Relaxed surfaces of MgMnFe (Amm2)

Miller indices refer to the conventional cell with roughly a = 8.1 Å, b = 4.9 Å, c = 8.8 Å. A slab's termination, or an adsorbate's site, needn't be the most stable one. Unless it was free, the lattice is the bulk crystal's, which may come from another functional.

A (011) slab (24 Fe, 24 Mg and 24 Mn atoms), relaxed in r2SCAN with the first 24 atoms held:
72
Lattice="8.1777 0 0 0 10.1588 0 0 0 26.1818" pbc="T T F"
Mn 0 2.373 11.642
Mg 1.583 4.911 11.606
Mg 6.595 4.911 11.606
Mn 0 7.453 11.642
Mg 1.583 9.99 11.606
Mg 6.595 9.99 11.606
Mn 4.089 1.045 12.322
Mn 4.089 6.124 12.322
Fe 4.089 3.586 12.352
Fe 4.089 8.666 12.352
Fe 2.107 2.386 13.113
Fe 6.071 2.386 13.113
Fe 2.107 7.465 13.113
Fe 6.071 7.465 13.113
Mn 0 1.092 13.814
Mn 0 6.171 13.814
Mn 0 3.673 13.872
Mn 0 8.752 13.872
Fe 4.089 2.3 14.532
Fe 4.089 7.379 14.532
Mg 2.588 4.865 14.576
Mg 5.59 4.865 14.576
Mg 2.588 9.945 14.576
Mg 5.59 9.945 14.576
Mn 0 5.004 7.084
Mn 0 10.084 7.084
Mg 1.628 2.395 7.309
Mg 6.549 2.395 7.309
Mg 1.628 7.474 7.309
Mg 6.549 7.474 7.309
Mn 4.089 3.752 7.726
Mn 4.089 8.831 7.726
Fe 4.089 1.191 8.097
Fe 4.089 6.27 8.097
Fe 2.105 5.01 8.666
Fe 6.073 5.01 8.666
Fe 2.105 10.089 8.666
Fe 6.073 10.089 8.666
Mn 0 3.699 9.304
Mn 0 8.778 9.304
Mn 0 1.198 9.4
Mn 0 6.277 9.4
Fe 4.089 4.918 10.098
Fe 4.089 9.997 10.098
Mg 2.59 2.42 10.17
Mg 5.588 2.42 10.17
Mg 2.59 7.499 10.17
Mg 5.588 7.499 10.17
Mg 1.568 2.287 16.024
Mg 6.61 2.287 16.024
Mg 1.568 7.367 16.024
Mg 6.61 7.367 16.024
Mn 0 4.815 16.124
Mn 0 9.894 16.124
Fe 4.089 0.966 16.773
Mn 4.089 3.508 16.755
Fe 4.089 6.045 16.773
Mn 4.089 8.587 16.755
Fe 2.096 4.84 17.538
Fe 6.082 4.84 17.538
Fe 2.096 9.919 17.538
Fe 6.082 9.919 17.538
Mn 0 1.057 18.369
Mn 0 3.547 18.42
Mn 0 6.136 18.369
Mn 0 8.626 18.42
Mg 2.564 2.274 18.881
Mg 5.614 2.274 18.881
Fe 4.089 4.823 18.86
Mg 2.564 7.353 18.881
Mg 5.614 7.353 18.881
Fe 4.089 9.902 18.86

A (001) slab (16 Fe, 16 Mg and 16 Mn atoms, net moment 0.5 μB), relaxed in r2SCAN with the first 24 atoms held:
48
Lattice="5.1622 0 0 0 8.1777 0 0 0 30.4956" pbc="T T F"
Mn 2.581 4.089 11.535
Mg 0 2.588 11.596
Mg 0 5.59 11.596
Mn 1.32 0 12.334
Mn 3.842 0 12.334
Fe 2.581 2.107 13.092
Fe 2.581 6.071 13.092
Fe 1.315 4.089 13.739
Fe 3.847 4.089 13.739
Mg 0 1.583 14.501
Mg 0 6.595 14.501
Mn 2.581 0 14.586
Mn 0 4.089 15.909
Mg 2.581 2.588 15.971
Mg 2.581 5.59 15.971
Mn 1.261 0 16.708
Mn 3.901 0 16.708
Fe 0 2.107 17.467
Fe 0 6.071 17.467
Fe 1.266 4.089 18.114
Fe 3.896 4.089 18.114
Mg 2.581 1.583 18.876
Mg 2.581 6.595 18.876
Mn 0 0 18.961
Mn 0 4.089 7.104
Mg 2.581 2.563 7.404
Mg 2.581 5.614 7.404
Mn 1.266 0 7.868
Mn 3.896 0 7.868
Fe 0 2.103 8.702
Fe 0 6.075 8.702
Fe 1.247 4.089 9.366
Fe 3.915 4.089 9.366
Mn 0 0 10.182
Mg 2.581 1.563 10.163
Mg 2.581 6.614 10.163
Mg 0 2.578 20.309
Mn 2.581 4.089 20.266
Mg 0 5.6 20.309
Mn 1.319 0 21.143
Mn 3.843 0 21.143
Fe 2.581 2.116 21.842
Fe 2.581 6.062 21.842
Fe 1.269 4.089 22.437
Fe 3.893 4.089 22.437
Mg 0 1.66 23.175
Mg 0 6.517 23.175
Mn 2.581 0 23.429

A (010) slab (24 Fe, 24 Mg and 24 Mn atoms), relaxed in r2SCAN:
72
Lattice="8.1777 0 0 0 8.7494 0 0 0 29.7571" pbc="T T F"
Mn 0 6.584 7.074
Fe 4.089 8.069 7.367
Mn 0 0.12 8.373
Mn 4.089 5.74 8.379
Fe 2.107 7.332 8.5
Fe 6.071 7.332 8.5
Mg 2.581 1.411 8.556
Mg 5.597 1.411 8.556
Mg 1.594 4.434 8.559
Mg 6.584 4.434 8.559
Mn 0 2.255 9.636
Mn 0 6.587 9.642
Fe 4.089 7.96 9.749
Fe 4.089 3.608 9.783
Fe 2.103 2.96 10.959
Fe 6.075 2.96 10.959
Mn 0 4.458 11.014
Mg 1.567 8.743 11.034
Mg 6.61 8.743 11.034
Mn 4.089 1.396 11.065
Mg 2.597 5.843 11.051
Mg 5.581 5.843 11.051
Mn 0 2.182 12.227
Fe 4.089 3.61 12.269
Mn 0 6.572 12.315
Fe 4.089 7.992 12.358
Mn 0 0.077 13.592
Mg 2.584 1.468 13.598
Mg 5.594 1.468 13.598
Mg 1.575 4.362 13.587
Mg 6.603 4.362 13.587
Mn 4.089 5.774 13.608
Fe 2.102 7.332 13.597
Fe 6.076 7.332 13.597
Mn 0 2.198 14.905
Fe 4.089 3.612 14.905
Mn 0 6.573 14.851
Fe 4.089 7.987 14.853
Mn 4.089 1.399 16.15
Fe 2.102 2.957 16.16
Fe 6.076 2.957 16.16
Mn 0 4.452 16.165
Mg 2.584 5.843 16.159
Mg 5.594 5.843 16.159
Mg 1.575 8.737 16.17
Mg 6.603 8.737 16.17
Mn 0 2.197 17.442
Fe 4.089 3.618 17.399
Mn 0 6.557 17.53
Fe 4.089 7.985 17.488
Mn 0 0.083 18.744
Mg 2.597 1.468 18.706
Mg 5.581 1.468 18.706
Mg 1.567 4.369 18.723
Mg 6.61 4.369 18.723
Mn 4.089 5.771 18.692
Fe 2.103 7.335 18.798
Fe 6.075 7.335 18.798
Fe 4.089 3.586 20.008
Fe 4.089 7.983 19.974
Mn 0 2.213 20.115
Mn 0 6.63 20.121
Mg 1.594 0.06 21.198
Mg 6.584 0.06 21.198
Mg 2.581 5.786 21.201
Mg 5.597 5.786 21.201
Fe 2.107 2.957 21.257
Fe 6.07 2.957 21.257
Mn 4.089 1.365 21.378
Mn 0 4.495 21.384
Fe 4.089 3.694 22.389
Mn 0 2.209 22.683
